Relaxed structures from a DFT study of Al on C's site at the double Shockley stacking fault (6,2) on (0001) in SiC (P63mc); 4H polytype

They can include metastable forms, forms that only their symmetry keeps from distorting, and reference structures, such as a clean host or a free molecule. Many lattices were held, and may come from another functional. Learned potentials proposed many of the starting structures, and made any amorphous part.

A periodic cell with the fault and no guest (12 C and 12 Si atoms), relaxed in r2SCAN:
24
Lattice="3.0759 0 0 1.538 2.6638 0 -1.538 0.8879 30.1994" pbc="T T T"
Si 0 0 0.007
C 1.538 2.664 1.893
Si 1.538 0.888 2.525
C 1.538 0.888 4.418
Si 1.538 2.664 5.042
C 1.538 2.664 6.929
Si 3.076 1.776 7.561
C 3.076 1.776 9.453
Si 1.538 2.664 10.078
C 1.538 2.664 11.965
Si 1.538 0.888 12.592
C 1.538 0.888 14.48
Si 0 1.776 15.107
C 0 1.776 16.994
Si 1.538 2.664 17.621
C 1.538 2.664 19.509
Si 1.538 0.888 20.135
C 1.538 0.888 22.022
Si 0 1.776 22.654
C 0 1.776 24.546
Si 1.538 0.888 25.171
C 1.538 0.888 27.058
Si 1.538 2.664 27.689
C 1.538 2.664 29.582

A periodic cell with the fault and no guest (20 C and 20 Si atoms), relaxed in r2SCAN:
40
Lattice="3.0759 0 0 1.538 2.6638 0 -1.538 0.8879 50.3412" pbc="T T T"
Si 0 0 0.007
C 1.538 2.664 1.894
Si 1.538 0.888 2.525
C 1.538 0.888 4.418
Si 1.538 2.664 5.043
C 1.538 2.664 6.929
Si 3.076 1.776 7.561
C 3.076 1.776 9.454
Si 1.538 2.664 10.078
C 1.538 2.664 11.965
Si 1.538 0.888 12.596
C 1.538 0.888 14.489
Si 1.538 2.664 15.113
C 1.538 2.664 17
Si 3.076 1.776 17.631
C 3.076 1.776 19.524
Si 1.538 2.664 20.149
C 1.538 2.664 22.036
Si 1.538 0.888 22.663
C 1.538 0.888 24.551
Si 0 1.776 25.178
C 0 1.776 27.066
Si 1.538 2.664 27.692
C 1.538 2.664 29.58
Si 1.538 0.888 30.206
C 1.538 0.888 32.094
Si 0 1.776 32.725
C 0 1.776 34.618
Si 1.538 0.888 35.242
C 1.538 0.888 37.129
Si 1.538 2.664 37.76
C 1.538 2.664 39.653
Si 1.538 0.888 40.277
C 1.538 0.888 42.164
Si 0 1.776 42.796
C 0 1.776 44.688
Si 1.538 0.888 45.313
C 1.538 0.888 47.2
Si 1.538 2.664 47.831
C 1.538 2.664 49.724

A periodic cell with the fault and a point defect at one site (1 Al, 143 C and 144 Si atoms, charge -1), relaxed in r2SCAN:
288
Lattice="9.2277 -5.3276 0 0 10.6552 0 -1.538 0.8879 30.1994" pbc="T T T"
Si 4.614 -2.664 0.009
Si 7.69 -2.664 0.01
Si 0.001 0 0.009
Si 3.076 0 0.008
Si 6.152 0 0.009
Si 1.538 2.663 0.009
Si 4.614 2.663 0.009
Si 7.69 2.664 0.009
Si 0.001 5.327 0.009
Si 3.076 5.327 0.009
Si 6.152 5.327 0.009
Si 1.538 7.991 0.009
C 4.615 -2.665 1.893
C 7.691 -2.665 1.893
C 0.001 -0.001 1.893
C 3.077 -0.001 1.892
C 6.153 -0.001 1.893
C 1.539 2.663 1.893
C 4.615 2.663 1.893
C 7.691 2.663 1.893
C 0.001 5.326 1.893
C 3.077 5.326 1.893
C 6.153 5.327 1.893
C 1.539 7.991 1.893
Si 7.691 -4.441 2.523
Si 3.077 -1.777 2.522
Si 6.153 -1.777 2.523
Si 1.539 0.887 2.523
Si 4.615 0.887 2.522
Si 7.691 0.887 2.522
Si 0.001 3.551 2.523
Si 3.077 3.551 2.523
Si 6.153 3.551 2.522
Si 1.539 6.215 2.522
Si 4.615 6.214 2.522
Si 0.001 8.878 2.523
C 7.691 -4.441 4.411
C 3.077 -1.777 4.41
C 6.153 -1.777 4.411
C 1.539 0.887 4.411
C 4.615 0.886 4.41
C 7.691 0.887 4.41
C 0.001 3.551 4.411
C 3.077 3.55 4.411
C 6.153 3.551 4.41
C 1.539 6.214 4.41
C 4.615 6.214 4.41
C 0.001 8.878 4.411
Si 7.691 -2.665 5.036
Si 0.001 -0.001 5.036
Si 3.077 -0.002 5.035
Si 6.153 -0.001 5.035
Si 1.539 2.663 5.036
Si 4.615 2.662 5.035
Si 7.69 2.662 5.035
Si 0.001 5.327 5.035
Si 3.076 5.327 5.035
Si 6.152 5.326 5.035
Si 1.54 7.99 5.035
Si 4.614 7.99 5.035
C 7.69 -2.665 6.915
C 3.078 -0.002 6.915
C 6.153 0 6.914
C 1.538 2.663 6.915
C 4.615 2.661 6.914
C 7.689 2.663 6.914
C 0 5.328 6.915
C 3.075 5.328 6.914
C 6.15 5.326 6.915
C 1.54 7.99 6.914
C 4.614 7.989 6.914
C 0 10.654 6.915
Si 4.618 -0.891 7.547
Si 7.69 -0.888 7.548
Si 0 1.775 7.549
Si 3.077 1.774 7.548
Si 1.538 4.44 7.548
Si 4.61 4.436 7.547
Si 7.689 4.438 7.548
Si 0 7.107 7.547
Si 6.151 7.102 7.548
Si 1.539 9.765 7.548
Si 6.152 1.775 7.552
Si 3.076 7.102 7.552
C 1.541 -0.89 9.432
C 4.623 -0.894 9.429
C 7.691 -0.887 9.432
C 0 1.774 9.433
C 3.078 1.772 9.432
C 6.152 1.775 9.44
C 1.537 4.441 9.432
C 4.606 4.433 9.429
C 7.687 4.438 9.432
C 0 7.112 9.429
C 3.076 7.102 9.44
C 6.15 7.1 9.432
Si 7.688 -2.664 10.059
Si 3.087 -0.008 10.052
Si 6.155 -0.003 10.069
Si 1.54 2.664 10.059
Si 4.612 2.661 10.069
Si 7.69 2.666 10.069
Si 0 5.339 10.052
Si 3.073 5.325 10.069
Si 6.141 5.32 10.052
Si 1.539 7.993 10.069
Si 4.617 7.988 10.069
Si 0 10.651 10.059
C 7.688 -2.664 11.935
C 3.098 -0.014 11.918
C 1.541 2.664 11.935
C 6.131 5.314 11.918
C 0.001 5.351 11.918
C 0.001 10.651 11.935
C 6.157 -0.003 11.951
C 4.611 2.659 11.951
C 7.689 2.668 11.951
C 3.071 5.325 11.951
C 1.54 7.995 11.951
C 4.618 7.986 11.951
Si 1.565 0.871 12.539
Si 0.001 3.581 12.539
Si 7.663 6.199 12.539
Si 3.082 -1.778 12.582
Si 6.156 -1.78 12.586
Si 4.618 0.882 12.582
Si 7.693 0.892 12.582
Si 3.072 3.548 12.586
Si 6.146 3.55 12.582
Si 1.536 6.22 12.582
Si 4.611 6.209 12.582
Si 0.001 8.883 12.586
C 1.594 0.855 14.385
C 0.001 3.615 14.385
C 7.635 6.182 14.385
C 3.083 -1.78 14.467
C 6.156 -1.779 14.473
C 4.62 0.882 14.467
C 7.691 0.894 14.467
C 3.073 3.549 14.473
C 6.146 3.547 14.467
C 1.538 6.222 14.467
C 4.609 6.21 14.467
C 0.001 8.882 14.473
Si 0.001 1.775 14.804
Si 1.543 -0.891 15.102
Si 4.615 -0.89 15.107
Si 7.691 -0.884 15.102
Si 3.08 1.772 15.102
Si 6.152 1.775 15.105
Si 1.538 4.444 15.102
Si 4.613 4.438 15.107
Si 7.685 4.436 15.102
Si 0.001 7.103 15.107
Si 3.076 7.102 15.105
Si 6.148 7.099 15.102
C 4.608 -0.885 16.996
C 7.643 -0.805 16.993
Al 0 1.775 16.988
C 3.172 1.774 16.992
C 6.152 1.775 16.994
C 4.621 4.443 16.996
C 7.64 4.356 16.993
C 1.585 4.523 16.992
C 0 7.095 16.996
C 3.076 7.103 16.994
C 6.055 7.101 16.993
C 1.587 9.684 16.993
Si 3.072 0.001 17.62
Si 6.124 0.03 17.621
Si 7.677 2.622 17.622
Si 4.655 2.672 17.621
Si 0 5.323 17.62
Si 6.155 5.329 17.621
Si 3.105 5.358 17.621
Si 1.551 7.951 17.621
Si 4.573 8 17.622
Si 7.454 -2.529 17.729
Si 1.774 2.8 17.728
Si 0 10.382 17.728
C 4.603 -2.655 19.524
C 3.07 0.003 19.517
C 6.139 0.005 19.524
C 7.692 2.65 19.524
C 4.625 2.672 19.524
C 0 5.32 19.517
C 3.089 5.332 19.524
C 6.158 5.331 19.517
C 1.536 7.978 19.524
C 7.64 -2.635 19.612
C 1.588 2.693 19.611
C 0 10.597 19.611
Si 4.608 0.896 20.143
Si 7.686 0.878 20.143
Si 6.162 3.553 20.143
Si 1.542 6.206 20.143
Si 4.62 6.224 20.143
Si 3.066 8.88 20.143
Si 7.691 -4.439 20.151
Si 6.123 -1.759 20.187
Si 1.537 0.889 20.15
Si 0 3.55 20.15
Si 3.105 3.568 20.186
Si 0 8.845 20.186
C 3.07 -1.773 22.039
C 1.539 0.887 22.047
C 4.609 0.892 22.039
C 7.688 0.882 22.039
C 0 3.554 22.047
C 6.157 3.554 22.039
C 1.539 6.21 22.039
C 4.618 6.22 22.039
C 7.688 6.215 22.048
C 6.13 -1.763 22.071
C 3.097 3.565 22.07
C 0 8.855 22.07
Si 6.151 -3.546 22.67
Si 4.6 -0.88 22.678
Si 7.685 -0.889 22.67
Si 0 1.776 22.665
Si 3.076 1.781 22.67
Si 6.151 1.776 22.662
Si 1.542 4.438 22.67
Si 4.626 4.447 22.678
Si 7.693 4.437 22.67
Si 0 7.089 22.678
Si 3.075 7.104 22.662
Si 1.534 9.764 22.67
C 6.151 -3.55 24.566
C 4.606 -0.883 24.571
C 7.688 -0.888 24.566
C 0 1.776 24.563
C 3.076 1.778 24.566
C 6.151 1.776 24.561
C 1.539 4.44 24.566
C 4.621 4.444 24.571
C 7.69 4.439 24.566
C 0 7.095 24.571
C 3.076 7.104 24.561
C 1.537 9.767 24.566
Si 7.69 -4.439 25.18
Si 6.149 -1.774 25.181
Si 1.538 0.888 25.18
Si 4.612 0.891 25.184
Si 7.688 0.886 25.184
Si 0 3.552 25.18
Si 3.079 3.554 25.181
Si 6.155 3.552 25.184
Si 1.539 6.213 25.184
Si 4.615 6.218 25.184
Si 0 8.876 25.181
Si 3.073 8.88 25.184
C 7.69 -4.439 27.069
C 6.151 -1.775 27.07
C 1.538 0.888 27.069
C 4.614 0.889 27.071
C 7.689 0.888 27.071
C 0 3.552 27.069
C 3.077 3.552 27.069
C 6.153 3.551 27.071
C 1.539 6.215 27.071
C 4.614 6.217 27.071
C 0 8.878 27.07
C 3.075 8.879 27.071
Si 4.614 -2.663 27.697
Si 7.69 -2.663 27.695
Si 0 0 27.695
Si 3.076 0 27.695
Si 6.151 0 27.697
Si 1.538 2.664 27.695
Si 4.614 2.664 27.697
Si 7.69 2.663 27.697
Si 0 5.327 27.695
Si 3.077 5.328 27.697
Si 6.152 5.328 27.695
Si 1.538 7.991 27.697
C 4.614 -2.664 29.589
C 7.69 -2.664 29.587
C 0 0 29.587
C 3.076 0 29.588
C 6.152 -0.001 29.589
C 1.539 2.664 29.587
C 4.614 2.664 29.589
C 7.69 2.663 29.588
C 0.001 5.327 29.588
C 3.077 5.327 29.588
C 6.152 5.327 29.588
C 1.538 7.991 29.589

A periodic cell with the fault and a point defect at one site (1 Al, 143 C and 144 Si atoms, charge -1), relaxed in r2SCAN:
288
Lattice="9.2277 -5.3276 0 0 10.6552 0 -1.538 0.8879 30.1994" pbc="T T T"
Si 4.615 -2.664 0.005
Si 7.691 -2.664 0.005
Si 0.001 -0.001 0.006
Si 3.077 -0.001 0.005
Si 6.153 -0.001 0.005
Si 1.539 2.663 0.006
Si 4.615 2.663 0.005
Si 7.691 2.663 0.005
Si 0.002 5.327 0.004
Si 3.077 5.327 0.005
Si 6.153 5.327 0.004
Si 1.539 7.991 0.005
C 4.615 -2.664 1.886
C 7.691 -2.664 1.887
C 0.002 -0.001 1.887
C 3.077 -0.001 1.887
C 6.153 -0.001 1.886
C 1.54 2.663 1.887
C 4.615 2.663 1.887
C 7.692 2.663 1.886
C 0.002 5.327 1.886
C 3.077 5.327 1.886
C 6.154 5.327 1.886
C 1.539 7.991 1.887
Si 7.691 -4.44 2.519
Si 3.077 -1.777 2.519
Si 6.153 -1.776 2.519
Si 1.54 0.887 2.52
Si 4.616 0.887 2.519
Si 7.691 0.887 2.516
Si 0.001 3.551 2.519
Si 3.078 3.551 2.519
Si 6.154 3.551 2.518
Si 1.539 6.215 2.518
Si 4.615 6.215 2.516
Si 0.002 8.878 2.519
C 7.69 -4.44 4.405
C 3.077 -1.777 4.405
C 6.152 -1.776 4.404
C 1.539 0.887 4.405
C 4.615 0.888 4.405
C 7.691 0.888 4.4
C 0 3.552 4.405
C 3.078 3.552 4.405
C 6.153 3.552 4.404
C 1.539 6.214 4.404
C 4.615 6.215 4.4
C 0.001 8.878 4.405
Si 7.689 -2.663 5.033
Si 0 -0.001 5.032
Si 3.077 -0.001 5.032
Si 6.155 0.001 5.03
Si 1.539 2.664 5.032
Si 4.616 2.664 5.032
Si 7.69 2.661 5.03
Si -0.001 5.329 5.03
Si 3.079 5.329 5.03
Si 6.15 5.328 5.03
Si 1.539 7.989 5.032
Si 4.615 7.989 5.03
C 7.688 -2.663 6.911
C 3.079 -0.002 6.909
C 6.156 0.001 6.907
C 1.538 2.667 6.909
C 4.616 2.665 6.91
C 7.688 2.659 6.907
C -0.004 5.331 6.907
C 3.079 5.332 6.907
C 6.147 5.329 6.907
C 1.538 7.989 6.91
C 4.615 7.987 6.907
C -0.003 10.654 6.909
Si 4.624 -0.894 7.535
Si -0.003 1.777 7.543
Si 3.078 1.777 7.542
Si 7.679 4.434 7.535
Si 1.538 4.452 7.535
Si 1.538 9.765 7.542
Si 7.691 -0.888 7.55
Si 6.151 1.774 7.55
Si 4.612 4.44 7.55
Si -0.001 7.105 7.55
Si 3.077 7.105 7.55
Si 6.152 7.102 7.55
C 4.636 -0.901 9.406
C 7.695 -0.888 9.438
C -0.003 1.777 9.424
C 3.078 1.777 9.423
C 6.148 1.772 9.438
C 4.608 4.439 9.438
C 7.667 4.427 9.406
C 1.538 4.466 9.406
C -0.003 7.108 9.438
C 3.078 7.109 9.438
C 6.155 7.099 9.438
C 1.538 9.765 9.423
Si 3.102 -0.015 10.025
Si 1.538 2.695 10.025
Si -0.027 10.64 10.025
Si 4.62 -2.665 10.069
Si 7.693 -2.666 10.071
Si 6.155 -0.005 10.069
Si 4.61 2.662 10.071
Si 7.683 2.663 10.069
Si 0.002 5.333 10.069
Si 3.073 5.333 10.069
Si 6.148 5.323 10.069
Si 1.537 7.996 10.071
C 3.13 -0.031 11.871
C 1.538 2.727 11.871
C -0.055 10.624 11.871
C 4.62 -2.667 11.953
C 7.692 -2.665 11.958
C 6.157 -0.004 11.953
C 4.611 2.663 11.958
C 7.683 2.661 11.953
C 0 5.335 11.953
C 3.075 5.335 11.953
C 6.145 5.323 11.953
C 1.537 7.995 11.958
Si 1.538 0.888 12.296
Si 3.08 -1.778 12.587
Si 6.152 -1.776 12.593
Si 4.617 0.885 12.587
Si 7.689 0.888 12.592
Si 0 3.557 12.588
Si 3.075 3.557 12.588
Si 6.151 3.551 12.593
Si 1.538 6.217 12.593
Si 4.613 6.216 12.592
Si 7.685 6.213 12.588
Si -0.005 8.877 12.588
C 6.145 -1.772 14.482
Al 1.537 0.888 14.48
C 4.71 0.887 14.477
C 7.69 0.887 14.481
C -0.047 3.635 14.478
C 3.123 3.636 14.478
C 6.158 3.555 14.482
C 1.538 6.208 14.482
C 4.614 6.216 14.481
C 7.593 6.214 14.478
C -0.05 8.796 14.478
C 3.125 8.797 14.478
Si 4.61 -0.886 15.106
Si 7.662 -0.857 15.108
Si 6.193 1.785 15.107
Si 1.538 4.435 15.106
Si 7.693 4.442 15.106
Si 4.642 4.47 15.107
Si -0.013 7.063 15.108
Si 3.088 7.064 15.107
Si 6.11 7.113 15.108
Si -0.238 1.913 15.216
Si 3.313 1.913 15.215
Si 1.538 9.493 15.216
C 6.141 -3.543 17.01
C 4.608 -0.885 17.002
C 7.677 -0.884 17.01
C 6.163 1.784 17.01
C 1.539 4.432 17.002
C 4.627 4.444 17.01
C 7.697 4.443 17.002
C 0.003 7.089 17.01
C 3.074 7.09 17.01
C -0.05 1.805 17.099
C 3.127 1.805 17.098
C 1.538 9.709 17.098
Si 0.002 0 17.637
Si 3.075 0.001 17.637
Si 6.146 0.008 17.629
Si 1.538 2.662 17.637
Si 7.701 2.664 17.629
Si -0.004 5.317 17.629
Si 3.081 5.318 17.629
Si 6.158 5.336 17.629
Si 4.604 7.992 17.629
Si 7.66 -2.647 17.674
Si 4.644 2.68 17.673
Si 1.538 7.957 17.674
C 4.608 -2.662 19.526
C 3.077 -0.001 19.534
C 6.147 0.004 19.526
C 1.538 2.665 19.534
C 7.696 2.666 19.526
C 0 5.321 19.526
C 3.077 5.321 19.525
C 6.157 5.331 19.526
C -0.001 10.654 19.535
C 7.668 -2.652 19.559
C 4.636 2.676 19.558
C 1.538 7.966 19.558
Si 1.538 0.888 20.148
Si 7.69 0.887 20.142
Si 4.614 6.215 20.142
Si 7.689 -4.435 20.153
Si 6.138 -1.768 20.16
Si 4.615 0.893 20.152
Si -0.004 3.549 20.152
Si 3.08 3.55 20.152
Si 6.166 3.559 20.16
Si 1.538 6.2 20.16
Si 0.004 8.876 20.152
Si 3.072 8.877 20.152
C 7.689 -4.439 22.043
C 3.076 -1.777 22.043
C 6.144 -1.771 22.048
C 1.538 0.888 22.041
C 4.614 0.889 22.043
C 7.69 0.888 22.035
C -0.001 3.552 22.043
C 3.077 3.552 22.043
C 6.16 3.556 22.048
C 1.538 6.206 22.048
C 4.614 6.216 22.035
C 0 8.878 22.043
Si 6.15 -3.55 22.664
Si 1.538 -0.888 22.665
Si 4.61 -0.886 22.67
Si 7.688 -0.888 22.664
Si 0 1.776 22.665
Si 3.076 1.776 22.665
Si 6.153 1.777 22.664
Si 1.538 4.435 22.67
Si 4.616 4.44 22.664
Si 7.694 4.442 22.67
Si 0 7.101 22.664
Si 3.075 7.101 22.664
C 6.152 -3.552 24.559
C 1.538 -0.888 24.559
C 4.613 -0.887 24.563
C 7.69 -0.888 24.559
C 0 1.776 24.559
C 3.076 1.776 24.559
C 6.153 1.776 24.559
C 1.538 4.438 24.563
C 4.615 4.44 24.559
C 7.692 4.44 24.563
C 0 7.103 24.559
C 3.076 7.103 24.559
Si 7.69 -4.439 25.179
Si 3.076 -1.776 25.179
Si 6.152 -1.776 25.178
Si 1.538 0.888 25.177
Si 4.614 0.889 25.178
Si 7.69 0.888 25.178
Si 0 3.551 25.178
Si 3.077 3.551 25.178
Si 6.153 3.552 25.178
Si 1.539 6.215 25.178
Si 4.614 6.215 25.178
Si 0.001 8.879 25.178
C 7.691 -4.44 27.064
C 3.077 -1.777 27.064
C 6.153 -1.776 27.064
C 1.539 0.888 27.063
C 4.615 0.888 27.064
C 7.691 0.888 27.064
C 0 3.551 27.064
C 3.077 3.551 27.064
C 6.153 3.551 27.064
C 1.539 6.215 27.064
C 4.615 6.215 27.064
C 0.001 8.879 27.064
Si 4.615 -2.664 27.692
Si 7.691 -2.664 27.693
Si 0.001 0 27.692
Si 3.077 0 27.691
Si 6.153 0 27.692
Si 1.539 2.663 27.692
Si 4.615 2.664 27.692
Si 7.691 2.663 27.692
Si 0.001 5.327 27.692
Si 3.077 5.327 27.692
Si 6.153 5.327 27.692
Si 1.539 7.991 27.692
C 4.615 -2.664 29.582
C 7.691 -2.664 29.583
C 0.001 0 29.582
C 3.077 0 29.581
C 6.153 -0.001 29.582
C 1.539 2.663 29.582
C 4.615 2.663 29.582
C 7.691 2.663 29.582
C 0.001 5.327 29.581
C 3.077 5.327 29.582
C 6.153 5.327 29.581
C 1.539 7.991 29.582

A periodic cell with the fault and a point defect at one site (1 Al, 143 C and 144 Si atoms, charge -1), relaxed in r2SCAN:
288
Lattice="9.2277 -5.3276 0 0 10.6552 0 -1.538 0.8879 30.1994" pbc="T T T"
Si 4.614 -2.664 0.015
Si 7.69 -2.664 0.015
Si 0 -0.001 0.013
Si 3.076 0 0.012
Si 6.152 -0.001 0.013
Si 1.538 2.663 0.012
Si 4.614 2.663 0.012
Si 7.69 2.663 0.015
Si 0 5.327 0.015
Si 3.076 5.327 0.014
Si 6.152 5.327 0.015
Si 1.538 7.991 0.015
C 4.614 -2.664 1.9
C 7.691 -2.665 1.9
C 0.001 -0.001 1.899
C 3.077 0 1.898
C 6.153 -0.001 1.899
C 1.539 2.663 1.898
C 4.614 2.663 1.898
C 7.69 2.663 1.9
C 0.001 5.327 1.9
C 3.077 5.327 1.899
C 6.152 5.327 1.9
C 1.539 7.991 1.9
Si 7.69 -4.441 2.528
Si 3.077 -1.776 2.527
Si 6.153 -1.776 2.527
Si 1.539 0.887 2.527
Si 4.615 0.887 2.527
Si 7.691 0.887 2.527
Si 0.001 3.551 2.527
Si 3.077 3.551 2.527
Si 6.152 3.551 2.527
Si 1.539 6.215 2.528
Si 4.614 6.215 2.528
Si 0.001 8.879 2.527
C 7.69 -4.44 4.417
C 3.077 -1.776 4.417
C 6.153 -1.776 4.417
C 1.539 0.887 4.417
C 4.615 0.887 4.416
C 7.691 0.887 4.417
C 0.001 3.551 4.417
C 3.077 3.551 4.417
C 6.153 3.551 4.417
C 1.539 6.215 4.417
C 4.615 6.215 4.417
C 0.001 8.879 4.417
Si 4.615 -2.664 5.04
Si 7.691 -2.665 5.04
Si 0.001 0 5.039
Si 3.077 0 5.039
Si 6.153 -0.001 5.039
Si 1.539 2.663 5.04
Si 4.615 2.663 5.039
Si 7.69 2.663 5.039
Si 0.001 5.327 5.039
Si 3.077 5.327 5.039
Si 6.152 5.327 5.04
Si 1.539 7.991 5.04
C 4.614 -2.664 6.921
C 7.69 -2.665 6.921
C 0 0 6.92
C 3.077 0 6.92
C 6.152 0 6.921
C 1.538 2.664 6.921
C 4.614 2.663 6.92
C 7.69 2.664 6.921
C 0 5.328 6.92
C 3.076 5.328 6.92
C 6.152 5.327 6.921
C 1.538 7.992 6.921
Si 6.151 -3.552 7.553
Si 1.538 -0.887 7.552
Si 4.615 -0.889 7.554
Si 7.691 -0.889 7.552
Si 0 1.775 7.553
Si 3.076 1.775 7.553
Si 6.153 1.775 7.553
Si 1.538 4.44 7.553
Si 4.613 4.439 7.552
Si 7.69 4.439 7.554
Si 0 7.104 7.553
Si 3.076 7.104 7.553
C 1.539 -0.886 9.436
C 4.616 -0.889 9.44
C 7.692 -0.89 9.436
C 0 1.775 9.439
C 3.077 1.775 9.438
C 6.154 1.775 9.44
C 1.538 4.44 9.439
C 4.612 4.438 9.436
C 7.689 4.439 9.44
C 0.001 7.104 9.44
C 3.076 7.105 9.44
C 6.151 7.102 9.44
Si 4.614 -2.664 10.071
Si 7.69 -2.665 10.066
Si 0 -0.001 10.066
Si 3.077 -0.001 10.066
Si 6.157 -0.003 10.065
Si 1.539 2.663 10.066
Si 4.615 2.663 10.066
Si 7.69 2.663 10.071
Si 0.001 5.328 10.066
Si 3.077 5.328 10.066
Si 6.148 5.325 10.065
Si 1.538 7.996 10.065
C 7.689 -2.667 11.944
C 3.08 -0.001 11.944
C 6.162 -0.006 11.941
C 1.539 2.663 11.945
C 4.616 2.661 11.944
C 0.002 5.329 11.944
C 3.076 5.329 11.944
C 6.144 5.322 11.941
C 1.539 8.001 11.941
C -0.001 10.654 11.944
C 4.615 -2.664 11.953
C 7.691 2.663 11.953
Si 3.077 -1.773 12.583
Si 6.156 -1.778 12.583
Si 1.539 0.885 12.573
Si 4.626 0.881 12.565
Si 7.694 0.886 12.583
Si 6.15 3.549 12.583
Si -0.001 3.552 12.573
Si 3.079 3.552 12.574
Si 1.539 6.228 12.565
Si 4.612 6.213 12.583
Si 7.68 6.208 12.565
Si 0.001 8.882 12.583
C 1.539 0.885 14.45
C 4.637 0.875 14.431
C -0.001 3.552 14.45
C 3.079 3.552 14.45
C 1.539 6.24 14.431
C 7.669 6.202 14.431
C 3.079 -1.771 14.466
C 6.157 -1.78 14.466
C 7.696 0.886 14.466
C 6.149 3.547 14.466
C 4.61 6.214 14.466
C 0 8.884 14.466
Si 1.539 -0.884 15.1
Si 4.621 -0.889 15.096
Si 7.695 -0.891 15.1
Si -0.026 1.759 15.053
Si 3.104 1.76 15.052
Si 6.156 1.77 15.096
Si 4.611 4.437 15.1
Si 7.685 4.439 15.096
Si 1.539 4.471 15.053
Si 0.004 7.108 15.096
Si 3.074 7.108 15.096
Si 6.15 7.098 15.096
C -0.056 1.743 16.898
C 3.133 1.743 16.898
C 1.539 4.505 16.899
C 1.539 -0.884 16.988
C 4.622 -0.891 16.981
C 7.694 -0.891 16.988
C 6.159 1.771 16.981
C 4.611 4.437 16.988
C 7.684 4.436 16.981
C 0.001 7.11 16.981
C 3.076 7.111 16.981
C 6.146 7.099 16.981
Si 1.539 2.664 17.312
Si 4.614 -2.664 17.62
Si 7.686 -2.668 17.616
Si 3.082 -0.002 17.616
Si 6.154 -0.001 17.621
Si 4.619 2.66 17.616
Si 7.69 2.663 17.619
Si 0.001 5.332 17.616
Si 3.076 5.333 17.616
Si 6.151 5.327 17.621
Si 1.538 7.993 17.621
Si -0.004 10.653 17.616
C 4.614 -2.664 19.509
C 7.593 -2.666 19.508
C 3.126 -0.083 19.508
C 6.146 0.003 19.511
Al 1.538 2.664 19.495
C 4.711 2.662 19.508
C 7.69 2.663 19.508
C 6.158 5.331 19.511
C -0.047 5.412 19.508
C 3.123 5.413 19.508
C 1.538 7.984 19.51
C -0.05 10.571 19.508
Si 7.693 -4.438 20.136
Si 6.11 -1.767 20.136
Si 4.611 0.889 20.136
Si 7.661 0.919 20.135
Si 6.194 3.561 20.136
Si 1.538 6.212 20.136
Si 4.643 6.247 20.136
Si -0.013 8.838 20.136
Si 3.089 8.839 20.136
Si 1.538 0.618 20.238
Si -0.234 3.686 20.238
Si 3.31 3.687 20.238
C 7.694 -4.437 22.033
C 6.14 -1.767 22.038
C 4.608 0.891 22.032
C 7.676 0.893 22.038
C 6.162 3.56 22.038
C 1.537 6.209 22.032
C 4.626 6.22 22.038
C 0.002 8.866 22.038
C 3.073 8.866 22.038
C 1.537 0.831 22.121
C -0.05 3.58 22.121
C 3.124 3.58 22.121
Si 6.156 -3.542 22.663
Si 4.602 -0.888 22.663
Si 7.66 -0.871 22.705
Si 0.001 1.776 22.667
Si 3.074 1.777 22.667
Si 6.146 1.785 22.663
Si 1.537 4.438 22.667
Si 7.7 4.439 22.663
Si 4.642 4.456 22.705
Si -0.006 7.094 22.663
Si 3.081 7.094 22.663
Si 1.537 9.734 22.705
C 6.155 -3.545 24.565
C 4.605 -0.887 24.565
C 7.667 -0.876 24.594
C -0.001 1.775 24.569
C 3.075 1.776 24.568
C 6.147 1.782 24.565
C 1.537 4.44 24.569
C 7.697 4.44 24.565
C 4.635 4.452 24.594
C -0.004 7.096 24.565
C 3.079 7.096 24.565
C 1.537 9.742 24.593
Si 7.692 -4.438 25.182
Si 6.142 -1.772 25.192
Si 1.537 0.881 25.18
Si 4.61 0.89 25.182
Si 7.681 0.893 25.192
Si -0.007 3.555 25.181
Si 3.081 3.555 25.181
Si 6.16 3.556 25.192
Si 1.537 6.211 25.183
Si 4.621 6.221 25.193
Si -0.001 8.869 25.192
Si 3.076 8.869 25.192
C 6.147 -1.777 27.081
C 1.538 0.886 27.073
C 4.614 0.887 27.074
C 7.688 0.892 27.081
C -0.002 3.552 27.073
C 3.077 3.552 27.073
C 6.156 3.55 27.081
C 1.538 6.216 27.074
C 4.615 6.219 27.081
C 7.689 6.215 27.074
C -0.003 8.876 27.081
C 3.079 8.876 27.081
Si 4.614 -2.664 27.709
Si 7.689 -2.664 27.699
Si 3.076 -0.001 27.699
Si 6.151 0 27.702
Si 1.538 2.663 27.696
Si 4.614 2.663 27.699
Si 7.69 2.663 27.709
Si -0.001 5.327 27.699
Si 3.076 5.328 27.699
Si 6.152 5.327 27.702
Si 1.538 7.99 27.702
Si 0 10.654 27.699
C 4.614 -2.664 29.6
C 7.69 -2.665 29.594
C 0 -0.001 29.594
C 3.076 -0.001 29.594
C 6.152 -0.001 29.595
C 1.538 2.663 29.592
C 4.614 2.663 29.594
C 7.69 2.663 29.6
C 0 5.327 29.593
C 3.076 5.327 29.594
C 6.152 5.327 29.595
C 1.538 7.991 29.595
